Relaxed surfaces of CrZnO4 (I-4)

Miller indices refer to the conventional cell with roughly a = 5.2 Å, c = 8.3 Å. A slab's termination, or an adsorbate's site, needn't be the most stable one. Unless it was free, the lattice is the bulk crystal's, which may come from another functional.

A (100) slab with H2O added as an adsorbate (6 Cr, 2 H, 25 O and 6 Zn atoms), relaxed in r2SCAN with the first 10 atoms held:
39
Lattice="5.2737 8.1497 0 -5.2737 8.1497 0 0 0 21.9442" pbc="T T F"
O -4.482 7.292 6.048
O 0.799 7.3 6.103
O -1.134 9.095 6.377
O 4.116 9.06 6.369
Cr -5.216 8.171 7.113
Cr 0.057 8.197 7.148
Zn -2.423 9.806 7.483
Zn 2.859 9.791 7.499
O -4.137 9.234 7.836
O 1.14 9.251 7.88
O 4.642 7.242 8.302
O -0.652 7.287 8.338
O -2 11.43 8.356
O -2.07 3.216 8.477
O 1.661 5.295 9.072
O 1.604 13.42 9.112
Cr -2.561 12.321 9.622
Cr -2.588 4.196 9.694
Zn 0.073 6.184 9.705
Zn 0.026 14.344 9.752
O -1.291 4.978 10.315
O -1.283 13.046 10.383
O 1.951 3.204 10.691
O 1.952 11.472 10.88
O 0.644 7.245 11.203
O 0.513 15.478 11.196
O -1.561 8.801 11.385
O 3.901 9.24 11.555
Zn 2.218 9.859 11.869
Zn -2.822 10.084 12.078
Cr -0.275 8.173 12.216
Cr 5.096 8.324 12.319
H -1.267 12.078 12.437
O 0.659 9.491 12.794
O -4.29 9.336 12.958
H -0.598 10.799 13.04
O -1.449 11.285 12.962
O -0.796 7.345 13.441
O 4.455 7.483 13.478

A (100) slab with H2O added as an adsorbate (6 Cr, 2 H, 25 O and 6 Zn atoms), relaxed in r2SCAN with the first 10 atoms held:
39
Lattice="5.2737 8.1497 0 -5.2737 8.1497 0 0 0 21.9442" pbc="T T F"
O -4.482 7.292 6.048
O 0.799 7.3 6.103
O -1.134 9.095 6.377
O 4.116 9.06 6.369
Cr -5.216 8.171 7.113
Cr 0.057 8.197 7.148
Zn -2.423 9.806 7.483
Zn 2.859 9.791 7.499
O -4.137 9.234 7.836
O 1.14 9.251 7.88
O -1.973 3.301 8.291
O 4.649 7.245 8.305
O -0.655 7.287 8.339
O -2.124 11.406 8.433
O 1.705 13.466 9.043
O 1.631 5.352 9.128
Cr -2.532 4.173 9.572
Cr 2.683 4.23 9.674
Zn 0.1 14.321 9.693
Zn 0.024 6.223 9.77
O -1.257 13.104 10.291
O -1.249 4.869 10.359
O 1.968 11.34 10.614
O 1.938 3.357 10.853
O -4.611 7.238 11.187
O 0.479 7.323 11.25
O 3.742 8.814 11.325
O -1.35 9.3 11.528
Zn -3.041 9.897 11.843
Zn 2.486 10.097 12.023
Cr 5.014 8.187 12.178
H -1.247 3.943 12.251
Cr -0.177 8.385 12.33
O 0.673 1.356 12.751
O -1.419 3.196 12.849
H -0.568 2.714 12.936
O 1.009 9.397 12.924
O 4.47 7.38 13.406
O -0.835 7.613 13.525

A (100) slab with NH3 added as an adsorbate (6 Cr, 3 H, 1 N, 24 O and 6 Zn atoms), relaxed in r2SCAN with the first 10 atoms held:
40
Lattice="5.2737 8.1497 0 -5.2737 8.1497 0 0 0 21.9442" pbc="T T F"
O -4.482 7.292 6.048
O 0.799 7.3 6.103
O -1.134 9.095 6.377
O 4.116 9.06 6.369
Cr -5.216 8.171 7.113
Cr 0.057 8.197 7.148
Zn -2.423 9.806 7.483
Zn 2.859 9.791 7.499
O -4.137 9.234 7.836
O 1.14 9.251 7.88
O 4.649 7.235 8.298
O -0.661 7.292 8.341
O -1.989 11.391 8.413
O -2.033 3.181 8.525
O 1.31 4.93 9.106
O 1.251 12.949 9.309
Cr 2.589 4.065 9.667
Zn -0.103 6.067 9.669
Cr 2.582 12.145 9.797
Zn -0.081 14.278 9.759
O -1.589 5.055 10.363
O -1.576 13.218 10.353
O -3.2 11.162 10.804
O -4.639 7.383 11.007
O 2.174 11.092 11
O 0.474 7.037 11.244
O -0.8 9.332 11.422
O -0.675 1.293 12.227
Cr 0.005 8.238 12.243
Zn 2.803 9.769 12.182
Cr -4.811 8.216 12.421
Zn -2.399 10.554 12.467
O -3.342 8.898 12.873
O 1.365 8.872 12.948
H -1.074 12.405 13.329
O -1.065 7.627 13.434
H -1.991 7.993 13.367
O -0.006 15.371 13.539
N -1.361 11.492 13.663
H -1.795 11.631 14.568

A (100) slab with NH3 added as an adsorbate (6 Cr, 3 H, 1 N, 24 O and 6 Zn atoms), relaxed in r2SCAN with the first 10 atoms held:
40
Lattice="5.2737 8.1497 0 -5.2737 8.1497 0 0 0 21.9442" pbc="T T F"
O -4.482 7.292 6.048
O 0.799 7.3 6.103
O -1.134 9.095 6.377
O 4.116 9.06 6.369
Cr -5.216 8.171 7.113
Cr 0.057 8.197 7.148
Zn -2.423 9.806 7.483
Zn 2.859 9.791 7.499
O -4.137 9.234 7.836
O 1.14 9.251 7.88
O -1.981 3.282 8.329
O 4.647 7.247 8.305
O -0.657 7.286 8.338
O -2.077 11.377 8.465
O 1.585 5.261 9.123
O 1.643 13.415 9.053
Cr -2.56 4.159 9.599
Cr 2.678 4.191 9.693
Zn 0.073 14.324 9.708
Zn 0.014 6.201 9.751
O -1.304 13.128 10.316
O -1.297 4.907 10.363
O 1.969 11.328 10.665
O 1.961 3.295 10.874
O -4.626 7.23 11.2
O 0.551 7.305 11.209
O 3.839 8.944 11.384
O -1.284 9.261 11.563
Zn -2.985 9.85 11.865
Zn 2.544 10.164 12.133
Cr 5.054 8.199 12.225
Cr -0.106 8.326 12.326
H -1.34 4.107 12.505
O 0.804 1.253 12.865
O 1.073 9.323 12.951
N -1.528 3.317 13.121
H -0.634 2.86 13.306
O 4.44 7.383 13.419
O -0.759 7.5 13.495
H -1.88 3.689 13.996

A (100) slab (6 Cr, 24 O and 6 Zn atoms), relaxed in r2SCAN with the first 10 atoms held:
36
Lattice="5.2737 8.1497 0 -5.2737 8.1497 0 0 0 21.9442" pbc="T T F"
O -4.482 7.292 6.048
O 0.799 7.3 6.103
O -1.134 9.095 6.377
O 4.116 9.06 6.369
Cr -5.216 8.171 7.113
Cr 0.057 8.197 7.148
Zn -2.423 9.806 7.483
Zn 2.859 9.791 7.499
O -4.137 9.234 7.836
O 1.14 9.251 7.88
O 4.647 7.243 8.302
O -0.657 7.287 8.335
O -1.991 3.158 8.539
O -2.034 11.336 8.516
O 1.471 5.1 9.12
O 1.479 13.201 9.106
Cr -2.619 4.105 9.731
Cr 2.637 4.128 9.723
Zn -0.002 6.176 9.738
Zn 0.018 14.295 9.719
O -1.423 5.031 10.348
O -1.421 13.178 10.34
O 1.985 3.199 10.916
O 2.008 11.332 10.929
O -4.631 7.269 11.127
O 0.615 7.293 11.153
O 4.105 9.225 11.56
O -1.161 9.279 11.594
Zn -2.879 9.829 11.959
Zn 2.404 9.801 11.963
Cr -0.086 8.22 12.332
Cr 5.198 8.187 12.303
O -4.164 9.104 13.062
O 1.119 9.112 13.089
O -0.831 7.341 13.39
O 4.466 7.3 13.362
